Relaxed surfaces of Fe3B4 (Immm)

Miller indices refer to the conventional cell with roughly a = 2.9 Å, b = 12.7 Å, c = 3.0 Å. A slab's termination, or an adsorbate's site, needn't be the most stable one. Unless it was free, the lattice is the bulk crystal's, which may come from another functional.

A (121) slab (40 B and 30 Fe atoms), relaxed in r2SCAN:
70
Lattice="4.1358 0 0 -0.0443 13.3236 0 0 0 22.8123" pbc="T T F"
B 0.002 2.39 7.089
B -0.02 9.051 7.089
Fe 2.113 2.863 7.224
Fe 2.091 9.525 7.224
B 1.045 6.134 7.265
B 1.023 12.796 7.265
B 1.048 1.107 7.476
B 1.026 7.769 7.476
Fe 3.152 0.317 7.593
Fe 3.13 6.979 7.593
Fe 0.07 4.4 7.736
B 2.138 4.927 7.704
Fe 0.048 11.062 7.736
B 2.116 11.589 7.704
B 2.066 1.707 8.979
B 2.044 8.368 8.979
B 3.098 5.517 9.142
B 3.076 12.179 9.142
Fe 0.032 2.197 9.188
Fe 0.01 8.859 9.188
Fe 1.021 6.34 9.501
Fe 0.999 13.002 9.501
B 3.116 0.481 9.737
Fe 2.057 3.806 9.674
B 3.094 7.143 9.737
Fe 2.035 10.468 9.674
B -0.006 4.243 9.846
B -0.028 10.905 9.846
B 0.007 1.112 11.024
B -0.015 7.774 11.024
Fe 2.08 1.58 11.147
B 1.047 4.887 11.125
Fe 2.057 8.241 11.147
B 1.025 11.548 11.125
Fe 3.113 5.699 11.406
Fe 3.091 12.361 11.406
Fe 0.033 3.157 11.666
B 1.043 6.512 11.687
Fe 0.01 9.819 11.666
B 1.021 13.173 11.687
B 2.105 3.624 11.788
B 2.083 10.286 11.788
B 2.118 0.494 12.966
B 2.096 7.155 12.966
Fe 0.055 0.931 13.139
B 3.132 4.255 13.075
Fe 0.033 7.592 13.139
B 3.11 10.917 13.075
Fe 1.069 5.058 13.311
Fe 1.047 11.72 13.311
Fe 2.08 2.539 13.624
Fe 2.058 9.201 13.624
B 3.128 5.881 13.67
B 3.106 12.543 13.67
B 0.046 3.03 13.833
B 0.024 9.692 13.833
Fe 2.042 0.336 15.076
B 4.087 6.471 15.109
Fe 2.02 6.998 15.076
B 4.065 13.133 15.109
Fe 3.096 4.419 15.22
Fe 3.073 11.081 15.22
B 1.064 3.629 15.336
B 1.042 10.291 15.336
B 1.045 5.264 15.548
B 1.023 11.926 15.548
Fe -0.001 1.874 15.589
Fe -0.023 8.535 15.589
B 2.11 2.347 15.723
B 2.088 9.009 15.723

A (121) slab with H added as an adsorbate (80 B, 60 Fe and 1 H atoms), relaxed in r2SCAN with the first 72 atoms held:
141
Lattice="8.2715 0 0 -0.0443 13.3236 0 0 0 22.8123" pbc="T T F"
B 0.002 2.39 5.839
B 4.138 2.39 5.839
B -0.02 9.051 5.839
B 4.116 9.051 5.839
Fe 2.113 2.863 5.974
Fe 6.249 2.863 5.974
B 1.045 6.134 6.015
B 5.181 6.134 6.015
Fe 2.091 9.525 5.974
Fe 6.226 9.525 5.974
B 1.023 12.796 6.015
B 5.158 12.796 6.015
B 1.048 1.107 6.226
B 5.184 1.107 6.226
B 1.026 7.769 6.226
B 5.162 7.769 6.226
Fe 3.152 0.317 6.343
Fe 7.288 0.317 6.343
Fe 3.13 6.979 6.343
Fe 7.266 6.979 6.343
Fe 0.07 4.4 6.486
Fe 4.206 4.4 6.486
B 2.138 4.927 6.454
B 6.274 4.927 6.454
Fe 0.048 11.062 6.486
Fe 4.184 11.062 6.486
B 2.116 11.589 6.454
B 6.252 11.589 6.454
B 2.066 1.707 7.729
B 6.202 1.707 7.729
B 2.044 8.368 7.729
B 6.18 8.368 7.729
Fe 0.032 2.197 7.938
Fe 4.168 2.197 7.938
B 3.098 5.517 7.892
B 7.234 5.517 7.892
Fe 0.01 8.859 7.938
Fe 4.146 8.859 7.938
B 3.076 12.179 7.892
B 7.212 12.179 7.892
Fe 1.021 6.34 8.251
Fe 5.156 6.34 8.251
Fe 0.999 13.002 8.251
Fe 5.134 13.002 8.251
Fe 2.057 3.806 8.424
Fe 6.193 3.806 8.424
Fe 2.035 10.468 8.424
Fe 6.171 10.468 8.424
B 3.116 0.481 8.487
B 7.251 0.481 8.487
B 3.094 7.143 8.487
B 7.229 7.143 8.487
B -0.006 4.243 8.596
B 4.129 4.243 8.596
B -0.028 10.905 8.596
B 4.107 10.905 8.596
B 0.007 1.112 9.774
B 4.143 1.112 9.774
B -0.015 7.774 9.774
B 4.121 7.774 9.774
Fe 2.08 1.58 9.897
Fe 6.215 1.58 9.897
B 1.047 4.887 9.875
B 5.183 4.887 9.875
Fe 2.057 8.241 9.897
Fe 6.193 8.241 9.897
B 1.025 11.548 9.875
B 5.161 11.548 9.875
Fe 3.113 5.699 10.156
Fe 7.249 5.699 10.156
Fe 3.091 12.361 10.156
Fe 7.227 12.361 10.156
Fe 0.029 3.156 10.414
Fe 4.167 3.154 10.417
B 1.043 6.512 10.434
B 5.181 6.511 10.436
Fe 0.008 9.817 10.412
Fe 4.146 9.818 10.412
B 1.022 13.172 10.437
B 5.153 13.175 10.439
B 6.239 3.623 10.54
B 2.079 10.281 10.535
B 6.216 10.285 10.537
B 2.102 3.619 10.552
B 2.118 0.492 11.722
B 6.258 0.491 11.71
B 2.098 7.159 11.711
B 6.234 7.157 11.716
B 3.14 4.257 11.823
B 7.275 4.262 11.82
B 3.107 10.908 11.82
B 7.243 10.914 11.824
Fe 0.061 0.93 11.884
Fe 4.185 0.931 11.905
Fe 0.035 7.593 11.888
Fe 4.172 7.596 11.884
Fe 1.069 5.059 12.054
Fe 5.21 5.056 12.052
Fe 1.042 11.706 12.053
Fe 5.176 11.718 12.061
Fe 2.098 2.549 12.428
Fe 6.239 2.537 12.376
B 3.13 5.891 12.405
B 7.265 5.883 12.421
Fe 2.056 9.196 12.371
Fe 6.192 9.201 12.374
B 3.101 12.527 12.413
B 7.237 12.542 12.42
B 4.189 3.032 12.588
B 0.066 3.053 12.579
B 0.021 9.687 12.582
B 4.157 9.686 12.584
Fe 2.02 0.315 13.797
Fe 6.158 0.323 13.821
Fe 2.017 6.997 13.822
Fe 6.156 6.998 13.82
B 4.056 13.121 13.844
B 4.09 6.469 13.853
B 8.226 6.464 13.861
B 8.188 13.125 13.865
Fe 7.224 4.422 13.972
Fe 3.104 4.468 13.952
Fe 3.068 11.063 13.965
Fe 7.205 11.077 13.967
B 1.061 3.612 14.121
B 5.194 3.622 14.099
B 1.035 10.283 14.081
B 5.174 10.284 14.089
Fe 4.095 1.873 14.339
Fe 8.227 1.866 14.301
B 1.047 5.252 14.302
B 5.186 5.262 14.293
Fe -0.027 8.529 14.344
Fe 4.112 8.528 14.341
B 1.014 11.917 14.298
B 5.143 11.917 14.303
B 6.215 2.323 14.487
B 2.086 9.005 14.47
B 6.219 9.002 14.474
B 2.055 2.298 14.576
H 2.84 2.122 15.574
